Relaxed surfaces of Y3Ga5O12 (Ia-3d)

Miller indices refer to the conventional cell with roughly a = 12.2 Å. A slab's termination, or an adsorbate's site, needn't be the most stable one. Unless it was free, the lattice is the bulk crystal's, which may come from another functional.

A (100) slab with Ga9YO12 beyond the crystal's formula (Ga44O96Y22, net moment 2 μB), relaxed in PBEsol:
162
Lattice="12.2602 0 0 0 12.2602 0 0 0 30.6252" pbc="T T F"
Ga 0.984 7.772 8.725
Ga 6.019 2.339 9.135
O 5.984 0.376 9.336
O 0.264 6.156 9.314
Ga 12.162 9.908 9.267
O 12.091 11.759 9.28
O 6.244 6.419 9.369
O 2.553 7.452 9.896
O 3.276 1.162 10.039
O 9.401 11.015 10.037
O 8.943 4.898 10.063
O 4.879 3.416 10.292
O 11.03 8.814 10.297
O 7.486 2.399 10.397
Ga 7.602 6.093 10.47
O 1.354 9.888 10.503
Ga 4.66 0.091 10.596
Ga 10.757 12.12 10.58
Ga 1.497 6.052 10.736
Y 10.688 6.077 10.747
Y 4.673 6.189 10.674
Y 7.701 0.021 10.765
Ga 3.09 2.877 10.843
Ga 9.216 3.179 10.836
Y 1.58 12.254 10.818
Ga 3.068 9.132 10.934
Ga 9.14 9.317 10.856
O 9.691 1.269 11.127
O 1.272 2.265 11.078
O 11.006 3.863 11.076
O 8.854 7.413 11.111
O 4.761 8.4 11.115
O 7.355 9.987 11.083
O 2.75 4.822 11.165
O 3.535 11.004 11.249
O 6.48 5.425 11.911
O 5.786 0.668 11.981
O 0.332 6.792 11.961
O 11.892 11.583 11.97
Ga 12.258 3.046 12.121
Ga 6.098 9.187 12.115
Y 6.163 3.077 12.19
Y 12.247 9.195 12.283
O 3.772 2.721 12.638
O 8.527 3.366 12.631
O 9.888 9.504 12.635
O 2.342 8.837 12.675
O 1.889 0.262 13.108
O 10.373 5.85 13.078
O 4.25 6.404 13.088
O 8.041 11.982 13.089
O 11.577 1.85 13.424
O 0.699 4.274 13.393
O 6.82 7.969 13.381
O 5.441 10.384 13.433
Ga 6.141 6.126 13.715
Ga 6.138 12.244 13.749
Ga 12.251 0.004 13.77
Ga 3.068 1.5 13.829
Y 9.231 1.542 13.827
Y 3.076 4.566 13.804
Ga 9.204 4.613 13.808
Ga 12.253 6.103 13.773
Y 9.168 7.672 13.818
Y 3.107 10.698 13.835
Ga 9.189 10.736 13.832
Ga 3.088 7.617 13.85
O 6.832 1.828 14.106
O 5.461 4.29 14.094
O 11.581 7.954 14.123
O 0.671 10.42 14.126
O 4.303 0.31 14.509
O 7.968 5.804 14.491
O 1.833 6.426 14.499
O 10.43 11.922 14.517
O 2.36 2.709 15.029
O 9.914 3.423 15.033
O 3.78 8.829 15.049
O 8.493 9.528 15.042
Y 0.007 3.058 15.313
Ga 6.143 3.061 15.289
Ga 0.004 9.183 15.336
Y 6.146 9.179 15.313
O 0.356 0.705 15.596
O 11.902 5.411 15.593
O 5.798 6.832 15.583
O 6.497 11.545 15.576
O 8.9 1.232 16.127
O 3.403 4.895 16.108
O 9.522 7.358 16.134
O 2.755 11.022 16.116
O 4.905 2.394 16.499
O 7.371 3.744 16.502
O 1.237 8.493 16.519
O 11.035 9.864 16.532
Y 1.523 6.094 16.798
Ga 4.589 6.136 16.793
Ga 10.712 6.121 16.817
Y 7.653 6.157 16.808
Y 4.627 12.219 16.79
Ga 7.709 12.237 16.775
Y 10.759 12.249 16.821
Ga 1.565 12.257 16.797
Ga 3.061 3.074 16.855
Ga 9.222 3.072 16.852
Ga 3.081 9.187 16.876
Ga 9.199 9.184 16.911
O 11.051 2.366 17.232
O 1.215 3.748 17.202
O 7.356 8.505 17.245
O 4.941 9.885 17.192
O 2.803 1.176 17.517
O 9.475 4.952 17.548
O 3.343 7.284 17.536
O 8.921 11.076 17.537
O 6.488 0.723 17.951
O 5.821 5.438 17.991
O 11.96 6.798 17.994
O 0.344 11.553 17.987
Y 6.13 3.078 18.342
Y 12.248 9.162 18.436
Ga 0.019 3.067 18.504
Ga 6.139 9.228 18.51
O 2.397 9.54 18.644
O 8.533 2.734 18.664
O 3.742 3.433 18.655
O 9.901 8.845 18.715
O 4.321 11.79 19.377
O 10.504 0.315 19.46
O 0.8 1.793 19.548
O 11.462 4.319 19.549
O 1.796 5.634 19.498
O 7.913 6.471 19.514
O 5.338 7.97 19.542
O 6.925 10.564 19.51
Ga 6.193 12.257 19.691
Y 3.071 1.485 19.807
Ga 12.146 6.109 19.789
Ga 6.009 6.185 19.769
Ga 0.188 12.235 19.782
Ga 9.273 1.568 19.89
Y 9.248 4.637 19.879
Y 3.044 7.624 19.86
Ga 3.205 4.568 20.045
Ga 2.974 10.666 20.029
Y 9.136 10.652 19.951
O 5.437 1.712 20.122
Ga 9.233 7.724 20.155
O 0.666 7.84 20.228
O 6.511 4.295 20.328
O 11.909 10.446 20.333
O 4.31 5.924 20.589
O 10.427 6.382 20.562
O 1.903 12.049 20.586
O 7.873 0.512 20.729
O 9.169 2.801 21.311
O 3.566 3.234 21.345
O 8.906 9.081 21.256
O 2.689 9.341 21.289
Ga 5.417 3.163 21.359
Ga 0.726 9.307 21.49
Ga 7.553 2.081 21.901
